Relaxed surfaces of Al3O4F (P-1)

Miller indices refer to the conventional cell with roughly a = 4.8 Å, b = 4.8 Å, c = 21.8 Å, alpha = 87.8°, beta = 94.0°, gamma = 120.0°. A slab's termination, or an adsorbate's site, needn't be the most stable one. Unless it was free, the lattice is the bulk crystal's, which may come from another functional.

A (001) slab (18 Al, 6 F and 24 O atoms), relaxed in r2SCAN+rVV10:
48
Lattice="4.7629 0 0 2.382 4.1246 0 0 0 33.1844" pbc="T T F"
F 4.635 0.083 6.961
F 2.605 1.548 6.959
F 4.89 2.574 6.96
Al 1.662 2.776 7.792
Al 4.043 1.401 8.108
O 0.924 1.503 9.029
O 3.134 2.774 9.029
O 5.69 4.052 9.029
Al 1.661 0.026 9.859
Al 1.661 2.776 10.376
O 0.203 0.025 11.195
O 2.389 1.29 11.195
O 4.773 2.889 11.195
Al 4.042 1.401 12.029
Al 1.661 0.026 12.515
O 3.313 0.138 13.353
O 5.501 1.401 13.353
O 3.313 2.665 13.353
Al 1.661 2.776 14.19
Al 4.042 1.401 14.675
O 2.39 1.513 15.512
O 4.965 2.776 15.512
O 2.39 4.039 15.513
Al 1.66 0.026 16.349
Al 1.661 2.776 16.836
O 3.119 0.026 17.672
O 0.931 1.29 17.672
O 3.313 2.887 17.672
Al 4.042 1.401 18.509
Al 1.66 0.026 18.994
O 4.771 0.138 19.832
O 2.583 1.401 19.831
O 4.771 2.664 19.832
Al 1.66 2.776 20.669
Al 4.042 1.401 21.155
O 0.932 1.513 21.989
O 3.118 2.777 21.99
O 5.693 4.038 21.989
Al 1.66 0.026 22.808
Al 1.66 2.776 23.325
O 0.187 0.029 24.156
O 2.397 1.3 24.156
O 4.775 2.875 24.155
Al 4.041 1.401 25.076
Al 1.659 0.027 25.393
F 3.194 0.228 26.225
F 5.479 1.254 26.225
F 3.449 2.72 26.223

A (001) slab (36 Al, 12 F and 48 O atoms), relaxed in r2SCAN+rVV10 with the first 50 atoms held:
96
Lattice="4.7629 0 0 2.382 4.1246 0 0 0 54.9102" pbc="T T F"
Al 1.66 0.026 16.349
Al 1.661 2.776 16.835
O 3.119 0.026 17.672
O 0.931 1.29 17.672
O 3.313 2.888 17.672
Al 4.042 1.401 18.51
Al 1.66 0.026 18.994
O 4.771 0.138 19.832
O 2.583 1.401 19.832
O 4.771 2.664 19.832
Al 1.661 2.776 20.67
Al 4.042 1.401 21.155
O 0.933 1.513 21.99
O 3.119 2.777 21.99
O 5.694 4.038 21.989
Al 1.661 0.026 22.809
Al 1.661 2.776 23.326
O 0.187 0.029 24.155
O 2.397 1.299 24.157
O 4.777 2.876 24.155
Al 4.042 1.402 25.073
Al 1.657 0.027 25.394
F 3.197 0.223 26.224
F 5.478 1.257 26.224
F 3.439 2.717 26.212
F 3.924 1.486 28.698
F 1.885 2.946 28.686
F 4.166 3.98 28.686
Al 3.324 0.052 29.516
Al 3.321 2.801 29.837
O 0.031 0.049 30.755
O 2.586 1.327 30.755
O 4.966 2.904 30.753
Al 0.94 1.427 31.585
Al 3.32 0.053 32.102
O 1.669 0.165 32.921
O 4.244 1.427 32.92
O 1.668 2.691 32.92
Al 3.321 2.802 33.755
Al 0.939 1.427 34.24
O 2.592 1.539 35.078
O 4.78 2.802 35.078
O 2.592 4.066 35.078
Al 3.32 0.052 35.916
Al 3.321 2.802 36.401
O 1.862 0.053 37.238
O 4.05 1.316 37.238
O 6.432 2.914 37.238
Al 0.939 1.427 38.075
Al 3.321 0.053 38.561
F 4.635 0.083 6.961
F 2.605 1.548 6.959
F 4.89 2.574 6.96
Al 1.662 2.776 7.792
Al 4.043 1.401 8.108
O 0.924 1.503 9.029
O 3.134 2.774 9.029
O 5.69 4.052 9.029
Al 1.661 0.026 9.859
Al 1.661 2.776 10.376
O 0.203 0.025 11.195
O 2.389 1.29 11.195
O 4.773 2.889 11.195
Al 4.042 1.401 12.029
Al 1.661 0.026 12.515
O 3.313 0.138 13.353
O 5.501 1.401 13.353
O 3.313 2.665 13.353
Al 1.661 2.776 14.19
Al 4.042 1.401 14.675
O 2.39 1.513 15.512
O 4.965 2.776 15.512
O 2.39 4.039 15.513
O 0.21 0.164 39.398
O 2.398 1.427 39.398
O 4.973 2.691 39.398
Al 3.321 2.802 40.235
Al 0.939 1.427 40.72
O 4.05 1.539 41.557
O 1.862 2.802 41.557
O 4.05 4.066 41.557
Al 3.32 0.053 42.395
Al 3.321 2.802 42.881
O 4.778 0.054 43.715
O 2.59 1.315 43.715
O 4.974 2.914 43.715
Al 0.939 1.427 44.534
Al 3.32 0.053 45.051
O 1.673 0.151 45.881
O 4.229 1.43 45.882
O 1.676 2.701 45.882
Al 3.32 2.802 46.802
Al 0.938 1.428 47.118
F 2.728 4.121 47.949
F 2.473 1.629 47.951
F 4.758 2.655 47.951
